Relaxed crystal structures

Mg4NiRh (I422), relaxed in r2SCAN:
{"group": "I422", "cell": {"a": 6.167, "c": 5.549}, "sites": [["Mg", "8j", 0.3182, 0.8182, 0.25], ["Ni", "2a", 0, 0, 0], ["Rh", "2b", 0, 0, 0.5]]}

Sc4NiPt (I422), relaxed in r2SCAN:
{"group": "I422", "cell": {"a": 6.523, "c": 5.596}, "sites": [["Sc", "8j", 0.3253, 0.8253, 0.25], ["Ni", "2a", 0, 0, 0], ["Pt", "2b", 0, 0, 0.5]]}

NiPtAl4 (P4/mmm), relaxed in r2SCAN:
{"group": "P4/mmm", "cell": {"a": 4.066, "c": 5.825}, "sites": [["Al", "4i", 0, 0.5, 0.2348], ["Ni", "1a", 0, 0, 0], ["Pt", "1d", 0.5, 0.5, 0.5]]}

LaNiPt4 (P-6m2), relaxed in r2SCAN:
{"group": "P-6m2", "cell": {"a": 5.389, "c": 4.257}, "sites": [["La", "1a", 0, 0, 0], ["Ni", "1c", "1/3", "2/3", 0], ["Pt", "1e", "2/3", "1/3", 0], ["Pt", "3k", 0.4966, 0.5034, 0.5]]}

CeNiPt4 (P-6m2), relaxed in r2SCAN:
{"group": "P-6m2", "cell": {"a": 5.352, "c": 4.258}, "sites": [["Ce", "1a", 0, 0, 0], ["Ni", "1c", "1/3", "2/3", 0], ["Pt", "1e", "2/3", "1/3", 0], ["Pt", "3k", 0.4967, 0.5033, 0.5]]}

LaNiPt4 (Cmmm), relaxed in r2SCAN:
{"group": "Cmmm", "cell": {"a": 5.497, "b": 8.954, "c": 4.336}, "sites": [["La", "2a", 0, 0, 0], ["Ni", "2c", 0.5, 0, 0.5], ["Pt", "4f", 0.25, 0.25, 0.5], ["Pt", "4i", 0, 0.3416, 0]]}

YNiPt4 (R3m), relaxed in r2SCAN:
{"group": "R3m", "cell": {"a": 5.309, "c": 12.157}, "sites": [["Y", "3a", 0, 0, 0], ["Pt", "3a", 0, 0, 0.2496], ["Ni", "3a", 0, 0, 0.6211], ["Pt", "9b", 0.1652, 0.8348, 0.455]]}

LaNiPt4 (P6/mmm), relaxed in r2SCAN:
{"group": "P6/mmm", "cell": {"a": 5.388, "c": 8.47}, "sites": [["La", "1a", 0, 0, 0], ["La", "1b", 0, 0, 0.5], ["Ni", "2c", "1/3", "2/3", 0], ["Pt", "2d", "1/3", "2/3", 0.5], ["Pt", "6i", 0.5, 0, 0.2354]]}

LaNiPt4 (P6/mmm), relaxed in r2SCAN:
{"group": "P6/mmm", "cell": {"a": 9.231, "c": 4.351}, "sites": [["La", "1a", 0, 0, 0], ["La", "2c", "1/3", "2/3", 0], ["Ni", "3g", 0.5, 0, 0.5], ["Pt", "6j", 0.339, 0, 0], ["Pt", "6m", 0.1746, 0.3492, 0.5]]}
